Relaxed crystal structures

Pb3EuS4 (Cmmm), relaxed in r2SCAN+rVV10:
{"group": "Cmmm", "cell": {"a": 8.401, "b": 11.863, "c": 4.191}, "sites": [["Pb", "2a", 0, 0, 0], ["Pb", "4f", 0.25, 0.25, 0.5], ["Eu", "2b", 0.5, 0, 0], ["S", "4h", 0.2563, 0, 0.5], ["S", "4i", 0, 0.253, 0]]}

PbGeS3 (P21/c), relaxed in r2SCAN+rVV10:
{"group": "P2_1/c", "cell": {"a": 7.247, "b": 10.397, "c": 6.853, "beta": 105.4}, "sites": [["Pb", "4e", 0.1389, 0.9191, 0.2806], ["Ge", "4e", 0.6813, 0.7945, 1.0084], ["S", "4e", 0.4862, 0.7813, 0.6901], ["S", "4e", 0.9427, 0.6785, 1.0865], ["S", "4e", 0.7688, 0.9936, 0.0865]]}

Pb2Bi2S5 (P-3m1), relaxed in r2SCAN+rVV10:
{"group": "P-3m1", "cell": {"a": 4.089, "c": 16.248}, "sites": [["S", "1a", 0, 0, 0], ["Pb", "2d", "1/3", "2/3", 0.1093], ["S", "2d", "2/3", "1/3", 0.2176], ["Bi", "2c", 0, 0, 0.331], ["S", "2d", "1/3", "2/3", 0.4157]]}

Pb6As2S11 (P-3), relaxed in r2SCAN+rVV10:
{"group": "P-3", "cell": {"a": 7.105, "c": 12.671}, "sites": [["S", "1a", 0, 0, 0], ["S", "2d", "1/3", "2/3", 0.0252], ["Pb", "6g", 0.336, 1.0002, 0.1443], ["S", "6g", 0.3159, 0.3701, 0.285], ["As", "2d", "1/3", "2/3", 0.3611], ["S", "2d", "1/3", "2/3", 0.521]]}

Pb4HgS5 (Amm2), relaxed in r2SCAN+rVV10:
{"group": "Amm2", "cell": {"a": 34.369, "b": 4.195, "c": 7.253}, "sites": [["S", "2a", 0, 0, 0], ["Pb", "4c", 0.0521, 0, 0.3309], ["S", "4c", 0.1023, 0, 0.6668], ["Pb", "4c", 0.1524, 0, -0.0051], ["S", "4c", 0.2024, 0, 0.3332], ["Pb", "4c", 0.2525, 0, 0.6544], ["S", "4c", 0.3025, 0, -0.0017], ["Pb", "4c", 0.353, 0, 0.3018], ["S", "4c", 0.4015, 0, 0.6536], ["Hg", "4c", 0.4496, 0, 0.8886], ["S", "2b", 0.5, 0, 0.1094]]}

Pb4HgS5 (Amm2), relaxed in r2SCAN+rVV10:
{"group": "Amm2", "cell": {"a": 34.773, "b": 4.202, "c": 7.192}, "sites": [["S", "2a", 0, 0, 0], ["Pb", "4c", 0.0516, 0, 0.3353], ["S", "4c", 0.1014, 0, 0.6696], ["Pb", "4c", 0.1511, 0, 0.0051], ["S", "4c", 0.2007, 0, 0.3389], ["Pb", "4c", 0.2504, 0, 0.6756], ["S", "4c", 0.3, 0, 0.0084], ["Pb", "4c", 0.3499, 0, 0.3482], ["S", "4c", 0.3989, 0, 0.6887], ["Hg", "4c", 0.4499, 0, 0.4724], ["S", "2b", 0.5, 0, 0.2519]]}

Pb7Hg3S10 (C2/m), relaxed in r2SCAN+rVV10:
{"group": "C2/m", "cell": {"a": 7.265, "b": 4.213, "c": 34.15, "beta": 91.39}, "sites": [["Pb", "2a", 0, 0, 0], ["S", "4i", 0.6722, 0, 0.0502], ["Pb", "4i", 0.3488, 0, 0.1005], ["S", "4i", 0.0168, 0, 0.1506], ["Pb", "4i", 0.7011, 0, 0.2009], ["S", "4i", 0.3626, 0, 0.251], ["Pb", "4i", 0.065, 0, 0.3018], ["S", "4i", 0.718, 0, 0.3504], ["Hg", "4i", 0.489, 0, 0.3987], ["S", "4i", 0.2738, 0, 0.4494], ["Hg", "2d", 0.5, 0, 0.5]]}

Pb7Hg3S10 (C2/m), relaxed in r2SCAN+rVV10:
{"group": "C2/m", "cell": {"a": 7.256, "b": 4.243, "c": 33.479, "beta": 90.53}, "sites": [["Pb", "2a", 0, 0, 0], ["S", "4i", 0.6696, 0, 0.0509], ["Pb", "4i", 0.3661, 0, 0.1026], ["S", "4i", 0.0165, 0, 0.1519], ["Hg", "4i", 0.7795, 0, 0.2007], ["S", "4i", 0.5425, 0, 0.2495], ["Pb", "4i", 0.1973, 0, 0.2989], ["S", "4i", 0.8897, 0, 0.3504], ["Pb", "4i", 0.5823, 0, 0.4018], ["S", "4i", 0.237, 0, 0.4512], ["Hg", "2c", 0, 0, 0.5]]}

Pb7Hg3S10 (R3m), relaxed in r2SCAN+rVV10:
{"group": "R3m", "cell": {"a": 4.154, "c": 106.388}, "sites": [["S", "3a", 0, 0, 0], ["S", "3a", 0, 0, 0.7018], ["S", "3a", 0, 0, 0.4018], ["S", "3a", 0, 0, 0.1018], ["S", "3a", 0, 0, 0.8018], ["S", "3a", 0, 0, 0.5019], ["S", "3a", 0, 0, 0.2019], ["S", "3a", 0, 0, 0.9014], ["S", "3a", 0, 0, 0.6003], ["S", "3a", 0, 0, 0.2993], ["Pb", "3a", 0, 0, 0.3541], ["Pb", "3a", 0, 0, 0.0543], ["Pb", "3a", 0, 0, 0.7543], ["Pb", "3a", 0, 0, 0.4543], ["Pb", "3a", 0, 0, 0.1543], ["Pb", "3a", 0, 0, 0.8544], ["Pb", "3a", 0, 0, 0.5546], ["Hg", "3a", 0, 0, 0.9248], ["Hg", "3a", 0, 0, 0.6237], ["Hg", "3a", 0, 0, 0.3225]]}

Pb4HgS5 (P1), relaxed in r2SCAN+rVV10:
{"group": "P1", "cell": {"a": 4.178, "b": 4.196, "c": 34.312, "alpha": 92.39, "beta": 88.98, "gamma": 59.83}, "sites": [["S", "1a", 0, 0, 0], ["Pb", "1a", 0.648, 0.689, 0.0513], ["S", "1a", 0.2927, 0.3882, 0.1027], ["Pb", "1a", 0.9431, 0.0714, 0.1522], ["S", "1a", 0.586, 0.7755, 0.2034], ["Pb", "1a", 0.2415, 0.4457, 0.253], ["S", "1a", 0.8802, 0.1608, 0.304], ["Pb", "1a", 0.5491, 0.7973, 0.354], ["S", "1a", 0.1834, 0.5276, 0.4037], ["Hg", "1a", 0.8962, 0.0404, 0.4502], ["S", "1a", 0.6464, 0.5406, 0.4985], ["Hg", "1a", 0.1344, 0.3431, 0.5431], ["S", "1a", 0.5371, 0.0871, 0.5956], ["Pb", "1a", 0.8394, 0.4404, 0.6441], ["S", "1a", 0.139, 0.8256, 0.6956], ["Pb", "1a", 0.4535, 0.1787, 0.745], ["S", "1a", 0.7594, 0.5507, 0.7963], ["Pb", "1a", 0.0719, 0.9085, 0.8457], ["S", "1a", 0.3803, 0.275, 0.897], ["Pb", "1a", 0.6917, 0.6351, 0.9466]]}

Pb4HgS5 (C2), relaxed in r2SCAN+rVV10:
{"group": "C2", "cell": {"a": 7.297, "b": 4.202, "c": 33.788, "beta": 91.51}, "sites": [["S", "2a", 0, 0, 0], ["Pb", "4c", 0.3402, -0.0052, 0.0507], ["S", "4c", 0.6787, -0.0002, 0.1014], ["Pb", "4c", 0.0212, 0.9911, 0.1521], ["S", "4c", 0.3575, -0.0009, 0.2028], ["Pb", "4c", 0.7046, 0.9806, 0.2536], ["S", "4c", 0.0371, -0.0035, 0.3042], ["Pb", "4c", 0.3949, 0.9537, 0.3554], ["S", "4c", 0.7219, 0.9795, 0.4046], ["Hg", "4c", 0.6229, 0.3503, 0.4529], ["S", "2b", 0.5, 0.7081, 0.5]]}

Pb4HgS5 (C2/m), relaxed in r2SCAN+rVV10:
{"group": "C2/m", "cell": {"a": 7.29, "b": 4.226, "c": 16.877, "beta": 92.91}, "sites": [["S", "2a", 0, 0, 0], ["Pb", "4i", 0.6873, 0, 0.1014], ["S", "4i", 0.3588, 0, 0.2025], ["Pb", "4i", 0.0678, 0, 0.3049], ["S", "4i", 0.7266, 0, 0.4031], ["Hg", "2d", 0.5, 0, 0.5]]}
